Relaxed structures from a DFT study of Si on Hf's site in a stack of monoclinic HfO2(010) between Mo(110) electrodes

They can include metastable forms and reference structures, such as a clean host or a free molecule. Learned potentials proposed many of the starting structures, and made any amorphous part.

A periodic cell (Hf55Mo75O112Si), relaxed in r2SCAN:
243
Lattice="10.59 0 0 -1.6816 10.0883 0 0.6864 0.2743 29.7696" pbc="T T T"
Mo 3.676 1.628 -0.001
Mo 1.244 3.612 0.029
Mo 6.817 7.644 0.014
Mo 9.147 2.921 0.062
Mo 1.414 6.337 0.107
Mo 1.718 8.926 0.054
Mo 9.013 0.232 0.162
Mo 6.686 5.033 0.158
Mo 4.968 0.613 2.135
Mo 2.746 5.32 2.147
Mo 3.036 8.013 2.148
Mo 7.619 1.26 2.171
Mo -0.199 1.95 2.238
Mo 2.466 2.627 2.195
Mo 5.174 3.29 2.157
Mo 7.925 3.985 2.18
Mo -0.019 4.626 2.203
Mo 5.407 5.963 2.177
Mo 8.17 6.704 2.195
Mo 0.272 7.291 2.19
Mo 5.712 8.673 2.161
Mo 8.455 9.371 2.197
Mo 0.552 10.021 2.163
Mo 1.782 9.011 4.35
Mo 8.861 0.266 4.404
Mo 0.997 0.952 4.395
Mo 3.711 1.617 4.364
Mo 6.423 2.299 4.381
Mo 9.117 2.952 4.415
Mo 1.263 3.645 4.392
Mo 3.962 4.307 4.381
Mo 6.671 4.982 4.397
Mo 9.386 5.638 4.41
Mo 1.51 6.31 4.378
Mo 4.226 6.993 4.39
Mo 6.943 7.662 4.364
Mo -0.943 8.345 4.41
Mo 4.484 9.687 4.4
Mo 0.532 10.063 6.539
Mo 4.943 0.591 6.559
Mo 7.634 1.293 6.639
Mo 10.342 1.965 6.622
Mo 2.528 2.641 6.595
Mo 5.184 3.277 6.609
Mo 7.903 3.985 6.632
Mo 0.026 4.651 6.634
Mo 2.748 5.305 6.615
Mo 5.483 6.007 6.597
Mo 0.301 7.34 6.551
Mo 3.002 7.978 6.564
Mo 5.698 8.685 6.638
Mo 8.394 9.35 6.598
Mo 8.16 6.661 6.653
Mo 1.708 9.107 8.51
Mo 1.056 0.989 8.632
Mo 6.299 2.201 8.733
Mo 4.164 6.998 8.731
Mo 8.816 0.247 8.793
Mo 1.379 3.604 8.813
Mo 3.969 4.352 8.782
Mo 6.579 4.988 8.766
Mo 9.608 5.678 8.766
Mo -0.943 8.352 8.787
Mo 4.581 9.638 8.825
Mo 3.81 1.683 8.909
Mo 9.123 2.926 8.855
Mo 1.49 6.314 8.87
Mo 7.126 7.638 8.88
O 7.293 3.449 10.059
O 0.47 9.045 10.261
O 9.686 4.249 10.413
O 7.173 6.1 10.482
O 4.161 8.284 10.506
O 9.149 1.499 10.557
O 3.406 1.142 10.895
O 1.615 6.822 10.995
Hf 0.188 2.604 11.315
Hf 2.378 8.999 11.259
Hf 5.534 6.987 11.35
Hf -0.424 7.506 11.439
Hf 2.57 5.089 11.521
Hf 8.047 4.591 11.692
Hf 7.464 9.91 11.744
O 5.304 0.585 12.348
O 0.317 0.799 12.308
Si 4.026 1.571 12.301
O 4.414 5.593 12.289
O 9.657 5.84 12.457
O 1.454 3.566 12.675
O 6.06 8.517 12.653
O 8.701 8.46 12.78
O 0.773 8.568 12.819
O 4.135 3.074 12.914
O 9.408 3.336 12.869
O 6.811 3.507 12.893
O 6.967 6.016 12.966
O 3.392 8.252 13.007
O 8.095 0.805 13.191
O 2.911 0.976 13.37
O 1.912 5.843 13.369
Hf 5.48 4.734 13.858
Hf 0.144 4.856 13.909
Hf 4.688 9.757 13.853
Hf -0.524 9.87 13.887
Hf 8.042 2.53 14.296
Hf 7.283 7.596 14.29
Hf 2.002 7.619 14.365
Hf 2.696 2.697 14.486
O 6.265 1.478 14.913
O 5.494 6.544 14.924
O 0.996 1.563 14.952
O 0.138 6.616 14.954
O 8.7 9.003 15.306
O 4.151 4.005 15.355
O 9.448 3.953 15.361
O 3.417 9.026 15.425
O 6.068 8.953 15.383
O 6.8 3.943 15.463
O 1.466 4.019 15.516
O 0.752 9.04 15.463
O 8.127 6.537 15.776
O 8.938 1.515 15.857
O 3.616 1.594 15.931
O 2.831 6.59 15.916
Hf 5.424 2.548 16.48
Hf 0.081 2.575 16.511
Hf -0.703 7.62 16.486
Hf 4.618 7.581 16.472
Hf 8.122 4.809 16.911
Hf 2.027 9.871 16.944
Hf 7.307 9.861 16.906
Hf 2.839 4.852 16.98
O 10.747 0.807 17.541
O 9.89 5.861 17.547
O 5.468 0.827 17.561
O 4.616 5.858 17.571
O 5.878 8.481 17.93
O 1.411 3.435 17.979
O 6.711 3.423 17.959
O 9.349 3.43 18.026
O 0.591 8.479 17.957
O 8.52 8.465 18.005
O 4.072 3.444 18.053
O 3.24 8.483 18.069
O 8.106 0.801 18.438
O 7.248 5.866 18.421
O 2.823 0.809 18.473
O 1.964 5.872 18.48
Hf 0.19 4.84 19.088
Hf 5.5 4.817 19.093
Hf -0.636 9.874 19.076
Hf 4.658 9.859 19.086
Hf 2.779 2.572 19.528
Hf 8.075 2.558 19.51
Hf 1.941 7.63 19.537
Hf 7.232 7.606 19.505
O 1.017 1.54 20.128
O 0.166 6.596 20.138
O 5.465 6.58 20.147
O 6.314 1.528 20.153
O 9.497 3.964 20.524
O 8.654 8.997 20.511
O 1.562 3.974 20.639
O 4.211 3.966 20.571
O 6.859 3.96 20.626
O 0.711 9.013 20.639
O 3.365 9.01 20.57
O 6.008 8.993 20.632
O 8.972 1.531 21.012
O 8.107 6.572 21.026
O 3.656 1.553 21.068
O 2.813 6.584 21.068
Hf 0.148 2.59 21.666
Hf 5.444 2.578 21.68
Hf -0.726 7.627 21.67
Hf 4.581 7.603 21.697
Hf 2.869 4.835 22.135
Hf 8.145 4.825 22.107
Hf 2.002 9.873 22.114
Hf 7.29 9.872 22.084
O 5.457 0.83 22.741
O 10.763 0.805 22.681
O 4.649 5.848 22.748
O 9.925 5.849 22.693
O 6.754 3.433 23.136
O 9.388 3.411 23.141
O 1.471 3.465 23.138
O 0.549 8.506 23.146
O 3.197 8.484 23.243
O 5.834 8.482 23.173
O 8.483 8.464 23.17
O 4.117 3.448 23.268
O 8.102 0.783 23.613
O 2.884 0.781 23.694
O 2.025 5.883 23.694
O 7.294 5.866 23.678
Hf 0.216 4.87 24.241
Hf 5.54 4.817 24.312
Hf -0.705 9.896 24.252
Hf 4.595 9.893 24.276
Hf 8.171 2.547 24.669
Hf 2.855 2.559 24.699
Hf 7.186 7.649 24.695
Hf 1.853 7.655 24.72
O 1.078 1.599 25.169
O 0.092 6.641 25.244
O 6.421 1.492 25.372
O 5.41 6.587 25.356
O 9.526 4 25.573
O 8.523 9.064 25.64
O 6.938 3.882 25.793
O 4.313 4.03 25.842
O 3.231 9.063 25.777
O 1.623 3.933 25.902
O 0.564 8.982 25.873
O 5.877 8.982 25.888
O 9.253 1.488 26.092
O 3.883 1.67 26.243
O 2.692 6.653 26.336
O 7.994 6.685 26.312
Hf 4.448 7.667 26.812
Hf 0.35 2.561 26.898
Hf 9.737 7.69 26.875
Hf 5.693 2.55 27.012
Hf 8.295 4.833 27.169
Hf 2.971 4.853 27.206
Hf 1.575 10.132 27.241
Hf 6.999 10.055 27.223
O 1.528 1.039 27.607
O 10.05 5.83 27.625
O 7.239 1.345 27.92
O 9.354 3.268 27.926
O 4.547 6 28.056
O 6.646 4.116 28.299
O 8.535 9.079 28.299
O 4.982 0.391 28.368
Mo 1.724 1.301 29.634
Mo 10.086 6.038 29.615
Mo 5.058 10.011 29.554
Mo 4.594 4.505 29.66
Mo 5.003 7.314 29.708
Mo -0.265 8.588 29.687
Mo 7.197 2.518 29.759

A periodic cell (Hf55Mo75O112Si), relaxed in r2SCAN:
243
Lattice="10.59 0 0 -1.6816 10.0883 0 0.6864 0.2743 29.7696" pbc="T T T"
Mo 3.62 1.674 0.011
Mo 6.431 2.279 0.006
Mo 1.185 3.638 0.043
Mo 6.74 7.675 0.03
Mo 9.088 2.941 0.072
Mo 1.335 6.381 0.136
Mo 1.64 8.964 0.09
Mo 8.945 0.261 0.186
Mo 6.615 5.059 0.151
Mo 4.888 0.658 2.164
Mo 7.536 1.3 2.194
Mo 2.389 2.664 2.217
Mo 5.095 3.334 2.186
Mo 7.837 4.022 2.193
Mo -0.106 4.667 2.217
Mo 2.661 5.363 2.171
Mo 5.336 6.002 2.201
Mo 8.08 6.741 2.221
Mo 0.188 7.333 2.218
Mo 2.959 8.055 2.175
Mo 5.629 8.714 2.19
Mo 8.37 9.405 2.217
Mo 0.473 10.059 2.189
Mo 10.309 1.987 2.264
Mo 8.76 0.321 4.444
Mo 0.892 1 4.413
Mo 3.618 1.667 4.401
Mo 6.327 2.352 4.409
Mo 9.01 3.011 4.428
Mo 1.168 3.693 4.415
Mo 3.88 4.353 4.404
Mo 6.577 5.039 4.42
Mo 9.283 5.689 4.43
Mo 1.419 6.362 4.394
Mo 4.131 7.043 4.417
Mo 6.848 7.717 4.397
Mo -1.039 8.4 4.441
Mo 1.694 9.077 4.386
Mo 4.387 9.739 4.433
Mo 4.867 0.684 6.635
Mo 10.247 2.017 6.625
Mo 2.417 2.703 6.594
Mo -0.072 4.717 6.622
Mo 2.634 5.352 6.632
Mo 5.378 6.066 6.624
Mo 0.197 7.409 6.582
Mo 2.882 8.047 6.581
Mo 8.279 9.399 6.642
Mo 0.452 10.108 6.597
Mo 7.55 1.35 6.652
Mo 5.095 3.349 6.662
Mo 7.795 4.021 6.67
Mo 8.053 6.731 6.693
Mo 5.586 8.739 6.68
Mo 0.896 1.074 8.621
Mo 1.615 9.152 8.583
Mo 9.485 5.758 8.747
Mo 3.992 7.079 8.719
Mo 8.661 0.318 8.83
Mo 3.856 4.435 8.783
Mo 6.466 5.109 8.847
Mo 3.604 1.747 8.914
Mo 8.994 2.985 8.856
Mo 1.142 3.682 8.853
Mo 1.393 6.348 8.889
Mo 6.996 7.702 8.94
Mo -1.041 8.461 8.853
Mo 4.442 9.772 8.867
Mo 6.119 2.33 8.986
O 7.351 3.611 10.075
O 9.835 4.258 10.307
O 3.711 8.506 10.436
O 0.547 9.057 10.422
O 9.102 1.489 10.596
O 6.841 6.211 10.636
O 3.431 1.395 10.971
O 1.445 6.464 10.951
Hf 5.172 7.282 11.289
Si 4.891 2.146 11.424
Hf 0.168 2.535 11.354
Hf -0.357 7.418 11.407
Hf 2.662 4.971 11.557
Hf 8.088 4.714 11.717
Hf 2.134 9.566 11.7
Hf 7.502 9.843 11.738
O 0.358 0.731 12.267
O 5.463 0.782 12.274
O 4.452 5.718 12.305
O 9.734 5.801 12.482
O 1.524 3.479 12.636
O 4.25 3.16 12.681
O 6.068 8.511 12.656
O 9.457 3.338 12.832
O 6.866 3.475 12.802
O 8.706 8.41 12.782
O 0.76 8.381 12.873
O 3.385 8.408 12.988
O 8.185 0.788 13.204
O 7.174 5.902 13.156
O 2.961 0.652 13.349
O 2.015 5.8 13.367
Hf 5.537 4.731 13.805
Hf 4.727 9.836 13.838
Hf 0.26 4.803 13.92
Hf -0.503 9.797 13.891
Hf 2.862 2.464 14.243
Hf 8.114 2.538 14.273
Hf 7.322 7.563 14.3
Hf 2.061 7.573 14.381
O 1.056 1.51 14.861
O 6.341 1.493 14.901
O 5.509 6.544 14.892
O 0.228 6.53 14.993
O 4.233 3.899 15.25
O 9.535 3.927 15.345
O 8.735 8.96 15.331
O 1.604 3.888 15.417
O 6.875 3.928 15.433
O 3.46 8.994 15.422
O 6.091 8.963 15.374
O 0.785 8.955 15.484
O 9.008 1.497 15.825
O 8.167 6.528 15.814
O 3.695 1.517 15.86
O 2.892 6.541 15.904
Hf 0.186 2.527 16.444
Hf 5.472 2.535 16.448
Hf -0.654 7.58 16.489
Hf 4.669 7.56 16.454
Hf 2.894 4.767 16.895
Hf 8.18 4.778 16.899
Hf 2.078 9.838 16.922
Hf 7.357 9.842 16.879
O 5.516 0.803 17.541
O 10.821 0.771 17.498
O 4.683 5.796 17.512
O 9.936 5.826 17.551
O 1.467 3.4 17.934
O 6.763 3.399 17.938
O 5.929 8.453 17.919
O 4.119 3.398 18.014
O 9.416 3.388 18.003
O 0.636 8.443 17.967
O 8.568 8.447 18.01
O 3.291 8.449 18.055
O 8.157 0.776 18.423
O 2.026 5.819 18.434
O 7.3 5.831 18.421
O 2.87 0.783 18.452
Hf 0.247 4.798 19.056
Hf 5.54 4.798 19.06
Hf -0.592 9.847 19.057
Hf 4.701 9.837 19.062
Hf 2.823 2.544 19.499
Hf 8.125 2.539 19.48
Hf 1.984 7.58 19.501
Hf 7.273 7.584 19.482
O 1.055 1.519 20.107
O 6.356 1.504 20.136
O 0.216 6.554 20.125
O 5.495 6.558 20.122
O 4.249 3.941 20.546
O 9.539 3.943 20.509
O 8.694 8.979 20.506
O 1.607 3.942 20.623
O 6.9 3.935 20.61
O 0.752 8.978 20.627
O 3.402 8.985 20.554
O 6.047 8.967 20.622
O 3.693 1.53 21.05
O 9.009 1.512 21
O 8.145 6.553 21.014
O 2.852 6.557 21.054
Hf 0.183 2.569 21.643
Hf -0.685 7.602 21.643
Hf 5.482 2.556 21.651
Hf 4.616 7.584 21.671
Hf 2.902 4.814 22.117
Hf 8.178 4.805 22.084
Hf 2.034 9.849 22.092
Hf 7.323 9.854 22.066
O 5.487 0.813 22.728
O 10.793 0.79 22.671
O 4.68 5.829 22.731
O 9.955 5.832 22.685
O 6.782 3.415 23.122
O 9.418 3.395 23.131
O 1.498 3.451 23.13
O 0.574 8.488 23.14
O 8.513 8.447 23.159
O 3.223 8.466 23.232
O 5.858 8.466 23.165
O 4.144 3.429 23.26
O 8.129 0.765 23.607
O 2.908 0.765 23.68
O 7.318 5.85 23.664
O 2.048 5.869 23.685
Hf 0.239 4.859 24.227
Hf -0.683 9.878 24.236
Hf 5.564 4.802 24.291
Hf 4.616 9.877 24.26
Hf 8.19 2.534 24.646
Hf 2.867 2.541 24.679
Hf 1.872 7.645 24.707
Hf 7.211 7.639 24.675
O 1.094 1.581 25.167
O 0.109 6.627 25.25
O 5.429 6.57 25.345
O 6.438 1.479 25.37
O 9.547 3.987 25.567
O 8.546 9.05 25.629
O 6.957 3.871 25.769
O 4.332 4.024 25.844
O 3.257 9.041 25.766
O 1.638 3.919 25.895
O 0.584 8.973 25.875
O 5.898 8.967 25.885
O 9.255 1.481 26.1
O 3.889 1.663 26.246
O 2.703 6.637 26.332
O 8.004 6.679 26.305
Hf 4.466 7.642 26.787
Hf 0.351 2.56 26.887
Hf 9.741 7.689 26.864
Hf 5.7 2.563 26.988
Hf 2.977 4.841 27.203
Hf 8.31 4.824 27.15
Hf 6.968 10.066 27.229
Hf 1.549 10.147 27.251
O 1.5 1.031 27.62
O 10.04 5.844 27.652
O 7.204 1.339 27.938
O 9.361 3.267 27.926
O 4.527 6.005 28.075
O 6.672 4.118 28.264
O 8.482 9.097 28.315
O 4.928 0.401 28.41
Mo 9.997 6.059 29.646
Mo 4.994 10.036 29.58
Mo 1.67 1.339 29.653
Mo 4.496 4.558 29.713
Mo 4.928 7.356 29.72
Mo -0.351 8.621 29.709

A periodic cell (Hf55Mo75O112Si), relaxed in r2SCAN:
243
Lattice="10.59 0 0 -1.6816 10.0883 0 0.6864 0.2743 29.7696" pbc="T T T"
Mo 1.226 3.632 0.03
Mo 6.792 7.665 0.014
Mo 9.135 2.942 0.061
Mo 6.668 5.058 0.148
Mo 1.391 6.362 0.114
Mo 1.687 8.952 0.067
Mo 8.991 0.251 0.165
Mo 4.943 0.643 2.139
Mo 2.716 5.353 2.145
Mo 7.595 1.292 2.17
Mo -0.224 1.973 2.243
Mo 2.444 2.652 2.193
Mo 5.15 3.319 2.153
Mo 7.9 4.015 2.179
Mo -0.049 4.655 2.197
Mo 5.387 5.992 2.179
Mo 8.143 6.734 2.203
Mo 0.24 7.32 2.196
Mo 3.01 8.043 2.15
Mo 5.686 8.707 2.167
Mo 8.426 9.397 2.194
Mo 0.527 10.043 2.169
Mo 8.829 0.307 4.419
Mo 0.961 0.981 4.395
Mo 3.678 1.648 4.361
Mo 6.393 2.337 4.38
Mo 9.085 2.999 4.405
Mo 1.228 3.675 4.388
Mo 3.933 4.334 4.368
Mo 6.649 5.029 4.387
Mo 9.352 5.68 4.419
Mo 1.474 6.345 4.367
Mo 4.197 7.035 4.379
Mo 6.92 7.705 4.372
Mo -0.977 8.382 4.424
Mo 1.749 9.053 4.358
Mo 4.455 9.726 4.402
Mo 2.943 8.027 6.54
Mo 4.911 0.645 6.587
Mo 7.641 1.347 6.612
Mo 10.315 1.987 6.615
Mo 2.468 2.685 6.561
Mo 5.175 3.346 6.574
Mo 7.875 4.019 6.641
Mo -0.006 4.69 6.617
Mo 2.713 5.341 6.588
Mo 5.443 6.058 6.573
Mo 0.269 7.392 6.582
Mo 5.66 8.721 6.648
Mo 8.36 9.385 6.618
Mo 0.512 10.075 6.583
Mo 8.117 6.71 6.678
Mo 0.982 1.023 8.641
Mo 1.682 9.034 8.623
Mo 3.68 1.733 8.723
Mo 3.945 4.435 8.72
Mo 4.022 7.077 8.656
Mo 8.757 0.302 8.815
Mo 6.302 2.356 8.815
Mo 1.309 3.598 8.773
Mo 6.459 5.129 8.825
Mo 9.544 5.736 8.75
Mo -0.946 8.422 8.833
Mo 4.534 9.762 8.787
Mo 9.081 3.008 8.863
Mo 1.431 6.248 8.949
Mo 7.043 7.713 8.899
O 7.372 3.66 10.013
O 3.603 8.54 10.304
O 9.709 4.345 10.404
O 0.557 9.072 10.464
O 9.062 1.502 10.579
O 6.823 6.257 10.61
O 3.716 1.319 10.819
Si 5.365 1.611 10.874
O 1.451 6.396 10.979
Hf 5.142 7.357 11.209
Hf 0.083 2.599 11.34
Hf -0.305 7.354 11.41
Hf 7.995 4.72 11.747
Hf 2.736 4.862 11.714
Hf 2.039 9.609 11.841
Hf 7.466 9.878 11.781
O 5.585 0.674 12.219
O 0.305 0.786 12.277
O 4.453 5.858 12.287
O 9.643 5.848 12.55
O 6.015 8.52 12.649
O 1.372 3.498 12.673
O 9.347 3.367 12.846
O 6.748 3.478 12.814
O 8.643 8.457 12.801
O 3.926 3.529 12.905
O 0.683 8.383 12.926
O 3.304 8.435 13.012
O 8.165 0.794 13.245
O 7.098 5.907 13.173
O 2.903 0.72 13.305
O 1.964 5.81 13.394
Hf 5.42 4.743 13.825
Hf 0.182 4.815 13.936
Hf -0.578 9.822 13.91
Hf 4.716 9.804 13.898
Hf 2.809 2.534 14.3
Hf 8.039 2.56 14.289
Hf 7.276 7.552 14.302
Hf 2.01 7.562 14.428
O 0.991 1.518 14.888
O 6.279 1.486 14.905
O 5.444 6.564 14.916
O 0.197 6.537 15.034
O 8.694 8.97 15.349
O 1.556 3.905 15.443
O 4.21 3.921 15.4
O 9.485 3.935 15.363
O 6.058 8.966 15.388
O 6.826 3.93 15.453
O 0.742 8.981 15.493
O 3.423 8.983 15.45
O 8.126 6.534 15.824
O 3.664 1.513 15.866
O 8.943 1.515 15.85
O 2.847 6.539 15.945
Hf 0.133 2.535 16.463
Hf 5.439 2.54 16.477
Hf -0.698 7.594 16.508
Hf 4.627 7.554 16.492
Hf 2.862 4.76 16.934
Hf 8.136 4.785 16.914
Hf 2.038 9.849 16.939
Hf 7.317 9.854 16.895
O 10.774 0.781 17.519
O 5.477 0.801 17.565
O 4.635 5.81 17.565
O 9.89 5.838 17.572
O 5.894 8.461 17.938
O 1.429 3.402 17.954
O 6.729 3.406 17.962
O 9.376 3.399 18.02
O 0.598 8.449 17.98
O 8.53 8.455 18.027
O 4.089 3.394 18.066
O 3.251 8.454 18.08
O 8.12 0.781 18.444
O 7.259 5.84 18.435
O 2.828 0.79 18.467
O 1.986 5.823 18.467
Hf 0.21 4.808 19.069
Hf 5.507 4.798 19.088
Hf 4.666 9.842 19.081
Hf -0.629 9.852 19.07
Hf 2.789 2.546 19.524
Hf 8.093 2.543 19.496
Hf 1.95 7.585 19.519
Hf 7.24 7.589 19.499
O 1.021 1.52 20.124
O 0.18 6.561 20.141
O 5.47 6.562 20.149
O 6.325 1.51 20.154
O 9.509 3.947 20.525
O 8.664 8.983 20.522
O 1.576 3.946 20.64
O 4.22 3.948 20.579
O 6.872 3.94 20.629
O 0.721 8.986 20.64
O 3.374 8.99 20.576
O 6.017 8.973 20.638
O 8.981 1.517 21.015
O 8.117 6.558 21.029
O 3.666 1.532 21.067
O 2.823 6.564 21.073
Hf 0.156 2.574 21.656
Hf 5.457 2.561 21.669
Hf -0.712 7.608 21.656
Hf 4.59 7.588 21.688
Hf 2.879 4.817 22.127
Hf 8.156 4.809 22.094
Hf 2.011 9.849 22.101
Hf 7.299 9.857 22.075
O 5.464 0.816 22.741
O 10.771 0.793 22.682
O 4.656 5.834 22.75
O 9.934 5.835 22.694
O 6.762 3.419 23.137
O 9.398 3.399 23.142
O 1.479 3.453 23.142
O 0.555 8.49 23.149
O 3.203 8.47 23.248
O 5.839 8.468 23.177
O 8.493 8.451 23.173
O 4.125 3.433 23.273
O 8.109 0.768 23.616
O 2.889 0.765 23.692
O 2.031 5.87 23.7
O 7.301 5.852 23.677
Hf 0.222 4.862 24.232
Hf -0.7 9.882 24.242
Hf 5.547 4.808 24.299
Hf 4.6 9.883 24.267
Hf 2.854 2.543 24.684
Hf 8.176 2.537 24.654
Hf 1.855 7.646 24.712
Hf 7.192 7.64 24.683
O 1.081 1.585 25.17
O 0.092 6.633 25.248
O 6.425 1.483 25.374
O 5.413 6.577 25.354
O 9.536 3.989 25.573
O 8.526 9.057 25.641
O 6.948 3.872 25.786
O 4.326 4.028 25.849
O 3.234 9.055 25.78
O 1.63 3.92 25.905
O 0.568 8.975 25.877
O 5.882 8.974 25.889
O 9.254 1.484 26.095
O 3.887 1.67 26.245
O 2.691 6.647 26.341
O 7.995 6.68 26.312
Hf 4.454 7.656 26.797
Hf 0.349 2.554 26.889
Hf 9.736 7.689 26.865
Hf 5.698 2.557 26.994
Hf 2.975 4.848 27.197
Hf 8.305 4.827 27.152
Hf 1.572 10.137 27.234
Hf 6.991 10.056 27.216
O 1.522 1.034 27.61
O 10.05 5.835 27.634
O 7.229 1.344 27.925
O 9.356 3.264 27.928
O 4.54 6.007 28.064
O 6.658 4.129 28.285
O 8.521 9.096 28.305
O 4.963 0.397 28.386
Mo 1.712 1.329 29.636
Mo 10.049 6.053 29.62
Mo 5.038 10.03 29.561
Mo 4.565 4.535 29.671
Mo 4.979 7.344 29.705
Mo -0.294 8.61 29.692
Mo 4.34 1.931 29.766
Mo 7.172 2.54 29.761
